Relaxed structures from a DFT study of one V atom on free-standing graphene with a single C vacancy

They can include metastable forms and reference structures, such as a clean host or a free molecule. Learned potentials proposed many of the starting structures, and made any amorphous part.

A slab (C71V, net moment 3 μB), relaxed in r2SCAN+rVV10:
72
Lattice="14.7285 0 0 -7.3642 12.7552 0 0 0 14" pbc="T T F"
C -1.23 6.381 6.143
C 1.227 6.381 6.144
C -1.229 7.797 6.135
C 1.226 7.796 6.136
C -0.001 8.505 6.14
C 7.363 0.001 6.218
C 7.363 1.417 6.22
C 6.135 2.126 6.226
C 8.59 2.126 6.227
C 3.683 3.545 6.248
C 6.136 3.542 6.198
C 8.589 3.542 6.199
C 11.043 3.545 6.249
C 7.363 4.25 6.179
C 2.46 4.261 6.226
C 4.909 4.25 6.192
C 9.816 4.25 6.193
C 12.265 4.261 6.227
C -2.459 5.674 6.159
C -0.001 5.674 6.167
C 2.456 5.674 6.159
C 4.909 5.667 6.164
C 7.363 5.666 6.173
C 9.817 5.667 6.163
C 3.682 6.378 6.152
C 6.136 6.375 6.176
C 8.589 6.375 6.175
C 11.043 6.378 6.151
C -3.682 7.792 6.167
C 3.679 7.792 6.17
C 6.135 7.789 6.229
C 8.591 7.789 6.227
C -2.456 8.503 6.163
C 2.453 8.503 6.166
C 4.905 8.495 6.233
C 9.821 8.494 6.23
C -2.455 9.92 6.214
C -0.001 9.921 6.168
C 2.452 9.92 6.218
C -1.228 10.629 6.199
C 1.225 10.629 6.201
C -1.226 12.046 6.226
C 1.224 12.046 6.228
C 4.914 0.001 6.29
C 9.811 0.001 6.294
C 4.91 1.418 6.285
C 9.815 1.418 6.288
C 3.681 2.127 6.335
C 11.045 2.127 6.338
C -1.238 3.563 6.313
C 1.235 3.563 6.312
C -0.002 4.263 6.26
C 7.363 8.498 6.296
C -4.902 9.904 6.336
C 4.899 9.904 6.341
C -3.678 10.625 6.314
C 3.675 10.625 6.32
C -3.67 12.044 6.378
C 3.668 12.044 6.384
C 2.46 1.426 6.497
C 12.265 1.426 6.501
C -1.24 2.163 6.518
C 1.236 2.164 6.515
C 7.363 9.901 6.474
C 6.117 10.598 6.532
C 8.608 10.598 6.527
C -4.891 12.748 6.557
C 4.888 12.749 6.565
C -0.002 1.532 6.754
C -6.059 11.983 6.779
C 6.057 11.983 6.789
V 0.004 0.036 7.865

A slab (C71V, net moment 3 μB), relaxed in r2SCAN+rVV10:
72
Lattice="14.7285 0 0 -7.3642 12.7552 0 0 0 14" pbc="T T F"
C 7.36 0.001 6.146
C 1.223 7.793 6.132
C -0.004 8.502 6.132
C 2.449 8.5 6.143
C -0.005 9.919 6.128
C 1.221 10.628 6.139
C 4.916 0.001 6.232
C 9.803 0.001 6.221
C 4.911 1.419 6.232
C 7.362 1.418 6.157
C 9.813 1.418 6.239
C 6.135 2.128 6.174
C 8.589 2.127 6.181
C 3.683 3.546 6.237
C 6.136 3.544 6.169
C 8.588 3.544 6.183
C 2.457 4.258 6.241
C 4.909 4.252 6.178
C 7.362 4.252 6.168
C 9.816 4.251 6.207
C -2.459 5.67 6.209
C -0.003 5.669 6.212
C 2.453 5.67 6.173
C 4.908 5.669 6.164
C 7.362 5.668 6.186
C 9.816 5.668 6.198
C -1.231 6.377 6.187
C 1.224 6.377 6.165
C 3.679 6.375 6.155
C 6.135 6.377 6.187
C 8.588 6.378 6.209
C 11.043 6.377 6.196
C -3.684 7.792 6.208
C -1.231 7.794 6.154
C 3.676 7.79 6.161
C 6.133 7.792 6.245
C -2.458 8.502 6.183
C 4.901 8.492 6.227
C -2.457 9.919 6.205
C 2.447 9.918 6.166
C -1.23 10.628 6.157
C -1.228 12.046 6.164
C 1.219 12.046 6.154
C 3.684 2.128 6.307
C 11.042 2.125 6.327
C 11.041 3.543 6.271
C -0.002 4.258 6.32
C 12.267 4.256 6.279
C 8.588 7.792 6.273
C 7.36 8.503 6.331
C 9.818 8.497 6.278
C 4.893 9.903 6.315
C -3.678 10.626 6.31
C 3.669 10.623 6.262
C -3.666 12.047 6.339
C 3.656 12.044 6.311
C -1.235 3.554 6.379
C 1.234 3.558 6.35
C -4.904 9.91 6.373
C 2.489 -0.001 6.537
C 2.469 1.426 6.487
C 12.259 1.419 6.497
C 1.242 2.156 6.546
C 7.357 9.91 6.498
C 6.106 10.601 6.52
C 4.867 12.746 6.517
C -1.236 2.146 6.566
C -6.124 10.614 6.56
C 0.01 1.517 6.8
C -6.044 12.008 6.788
C 6.033 11.99 6.757
V 7.332 12.728 7.872
